Relaxed structures from a DFT study of S at the asymmetric 70° grain boundary (10 -6 -4 1)/(8 -6 -2 -9) in hcp Ru

They can include metastable forms and reference structures, such as a clean host or a free molecule. Learned potentials proposed many of the starting structures, and made any amorphous part.

A form of the boundary (Ru232S16), relaxed in r2SCAN:
248
Lattice="9.7382 0 -0.0061 4.1066 10.3436 -0.0049 1.8226 -2.8421 33.6047" pbc="T T T"
Ru 10.287 10.17 0.019
Ru 3.915 8.476 0.238
Ru 6.539 8.144 0.287
Ru 9.917 6.449 0.479
Ru 2.803 6.105 0.554
Ru 8.795 4.073 0.813
Ru 6.171 4.415 0.789
Ru 5.057 2.044 1.097
Ru 2.434 2.376 1.064
Ru 8.436 0.354 1.304
Ru 1.31 0.008 1.357
Ru 11.423 8.321 1.641
Ru 8.785 8.663 1.589
Ru 7.657 6.274 1.894
Ru 5.042 6.624 1.871
Ru 11.047 4.589 2.116
Ru 3.924 4.24 2.2
Ru 9.933 2.215 2.441
Ru 7.308 2.559 2.399
Ru 6.195 0.195 2.681
Ru 3.563 0.517 2.666
Ru 3.918 8.839 2.948
Ru 6.516 8.501 2.99
Ru 9.921 6.776 3.117
Ru 12.554 6.466 3.24
Ru 8.793 4.418 3.485
Ru 6.156 4.748 3.487
Ru 5.082 2.383 3.796
Ru 2.425 2.73 3.792
Ru 8.437 0.689 4.024
Ru 1.311 0.355 4.07
Ru 8.792 9.034 4.213
Ru 11.395 8.66 4.29
Ru 7.614 6.639 4.488
Ru 5.049 6.923 4.527
Ru 11.085 4.932 4.782
Ru 3.944 4.592 4.864
Ru 9.933 2.634 5.138
Ru 7.336 2.922 5.075
Ru 6.195 0.57 5.338
Ru 3.573 0.865 5.303
S 9.754 7.055 5.371
Ru 13.612 9.238 5.575
Ru 6.514 8.791 5.676
Ru 12.556 6.755 5.905
Ru 8.852 4.839 6.066
Ru 6.238 5.078 6.265
Ru 5.055 2.698 6.439
Ru 2.424 3.179 6.556
Ru 1.344 0.726 6.715
Ru 8.41 1.104 6.656
S 6.229 7.076 7.221
S 3.336 -0.2 7.323
S 3.418 5.013 7.449
S 6.224 0.997 7.61
S 13.205 8.144 7.559
Ru 9.536 3.232 7.824
Ru 10.848 5.475 7.821
Ru 11.349 9.322 8.011
S 9.974 7.561 8.136
Ru 6.94 3.067 8.249
S 9.767 0.786 8.515
Ru 8.1 5.375 8.549
Ru 7.751 8.027 8.57
Ru 4.205 2.702 8.89
Ru 5.356 5.055 9.017
Ru 4.706 0.094 9.064
Ru 5.016 7.679 9.12
Ru 2.085 -0.273 9.446
Ru 11.421 2.351 9.387
Ru 12.089 7.318 9.703
Ru 2.765 4.711 9.758
Ru 9.064 -0.672 10.044
Ru 8.695 2.039 10.054
Ru 9.911 4.356 10.2
Ru 9.467 6.965 10.257
Ru 6.148 1.69 10.492
Ru 10.652 9.362 10.602
Ru 7.23 4.034 10.728
Ru 6.867 6.6 10.696
Ru 3.524 1.263 11.039
Ru 7.987 8.969 11.077
Ru 4.264 6.264 11.23
Ru 4.649 3.661 11.294
Ru 10.655 0.91 11.561
Ru 5.386 8.626 11.573
Ru 11.374 5.89 11.817
Ru 11.751 3.277 11.855
Ru 8.021 0.505 12.112
Ru 12.505 8.232 12.183
Ru 9.138 2.896 12.421
Ru 8.76 5.491 12.361
Ru 5.387 0.159 12.651
Ru 9.885 7.885 12.683
Ru 6.515 2.529 12.924
Ru 6.141 5.149 12.889
Ru 2.768 -0.205 13.182
Ru 7.249 7.498 13.196
Ru 3.515 4.767 13.424
Ru 3.893 2.163 13.476
Ru 9.89 -0.59 13.702
Ru 4.645 7.137 13.739
Ru 11.009 1.791 14.006
Ru 10.633 4.409 13.974
Ru 7.264 -0.952 14.251
Ru 11.749 6.777 14.289
Ru 8.007 4.033 14.498
Ru 8.385 1.429 14.556
Ru 9.126 6.402 14.819
Ru 8.749 9.019 14.772
Ru 5.391 3.674 15.033
Ru 5.766 1.056 15.085
Ru 6.507 6.042 15.349
Ru 6.133 8.652 15.305
Ru 3.146 0.681 15.615
Ru 2.768 3.3 15.576
Ru 13.252 8.281 15.843
Ru 3.886 5.67 15.886
Ru 9.886 2.93 16.112
Ru 10.263 0.313 16.152
Ru 11.004 5.298 16.424
Ru 10.626 7.914 16.385
Ru 7.264 2.562 16.649
Ru 7.643 -0.052 16.693
Ru 8.003 7.547 16.912
Ru 8.382 4.932 16.956
Ru 5.02 -0.42 17.22
Ru 4.642 2.197 17.181
Ru 5.76 4.565 17.494
Ru 5.383 7.181 17.453
Ru 11.761 1.824 17.72
Ru 2.394 -0.787 17.762
Ru 12.878 4.194 18.029
Ru 12.5 6.813 17.99
Ru 9.513 -1.158 18.3
Ru 9.139 1.452 18.256
Ru 9.88 6.438 18.52
Ru 10.256 3.82 18.572
Ru 6.897 -1.525 18.834
Ru 6.52 1.092 18.786
Ru 7.261 6.065 19.049
Ru 7.639 3.462 19.107
Ru 3.897 0.717 19.316
Ru 8.382 8.446 19.354
Ru 5.014 3.085 19.631
Ru 4.638 5.704 19.599
Ru 11.002 0.357 19.867
Ru 5.756 8.084 19.903
Ru 11.754 5.331 20.129
Ru 12.131 2.727 20.181
Ru 8.397 -0.004 20.409
Ru 12.878 7.699 20.423
Ru 9.506 2.346 20.716
Ru 9.131 4.965 20.681
Ru 5.761 -0.391 20.922
Ru 10.259 7.335 20.954
Ru 6.886 2.003 21.244
Ru 6.508 4.598 21.184
Ru 3.141 -0.738 21.422
Ru 7.625 6.989 21.493
Ru 4.272 1.604 21.789
Ru 3.896 4.217 21.75
Ru 10.26 -1.132 22.032
Ru 4.992 6.584 22.044
Ru 10.997 3.833 22.311
Ru 11.383 1.23 22.376
Ru 7.659 -1.475 22.528
Ru 12.122 6.231 22.566
Ru 8.78 0.894 22.909
Ru 8.416 3.46 22.877
Ru 4.995 -1.868 23.003
Ru 9.499 5.804 23.114
Ru 6.18 0.529 23.348
Ru 5.736 3.138 23.405
Ru 6.952 5.455 23.552
Ru 6.582 8.166 23.562
Ru 12.882 2.783 23.847
Ru 3.557 0.176 23.902
Ru 4.225 5.144 24.219
Ru 13.561 7.767 24.159
Ru 10.631 -0.185 24.485
Ru 10.941 7.4 24.541
Ru 10.291 2.439 24.589
Ru 11.442 4.792 24.715
Ru 7.895 -0.533 25.035
Ru 7.546 2.12 25.056
S 5.879 6.708 25.09
Ru 8.707 4.427 25.356
S 5.673 -0.067 25.469
Ru 4.297 -1.828 25.594
Ru 4.799 2.019 25.785
Ru 6.111 4.262 25.781
S 2.441 -0.65 26.046
S 9.422 6.498 25.995
S 12.228 2.481 26.157
S 12.31 7.694 26.283
S 9.418 0.418 26.384
Ru 7.236 6.39 26.95
Ru 14.303 6.769 26.89
Ru 13.223 4.315 27.049
Ru 10.591 4.796 27.167
Ru 9.408 2.416 27.34
Ru 6.794 2.655 27.539
Ru 3.09 0.739 27.7
Ru 9.133 -1.297 27.929
Ru 2.034 -1.744 28.031
S 5.893 0.439 28.234
Ru 12.074 6.629 28.302
Ru 9.451 6.924 28.268
Ru 8.311 4.572 28.53
Ru 5.713 4.86 28.467
Ru 11.703 2.903 28.741
Ru 4.561 2.562 28.824
Ru 10.597 0.571 29.078
Ru 8.032 0.855 29.117
Ru 4.252 -1.166 29.315
Ru 6.854 -1.54 29.392
Ru 14.336 7.139 29.535
Ru 7.209 6.805 29.581
Ru 13.222 4.764 29.814
Ru 10.564 5.111 29.809
Ru 9.49 2.746 30.118
Ru 6.853 3.076 30.121
Ru 3.092 1.028 30.365
Ru 5.725 0.719 30.488
Ru 9.131 -1.007 30.615
Ru 11.728 -1.345 30.657
Ru 12.083 6.977 30.94
Ru 9.452 7.299 30.925
Ru 8.338 4.935 31.206
Ru 5.714 5.279 31.164
Ru 11.723 3.255 31.405
Ru 4.6 2.905 31.489
Ru 10.604 0.87 31.734
Ru 7.99 1.22 31.712
Ru 6.861 -1.168 32.016
Ru 4.223 -0.827 31.964
Ru 14.336 7.486 32.249
Ru 7.211 7.14 32.301
Ru 13.212 5.118 32.541
Ru 10.589 5.45 32.508
Ru 9.475 3.079 32.816
Ru 6.852 3.421 32.792
Ru 5.729 1.045 33.126
Ru 12.843 1.389 33.051
Ru 9.108 -0.65 33.318
Ru 11.732 -0.982 33.367
Ru 5.359 -2.676 33.586
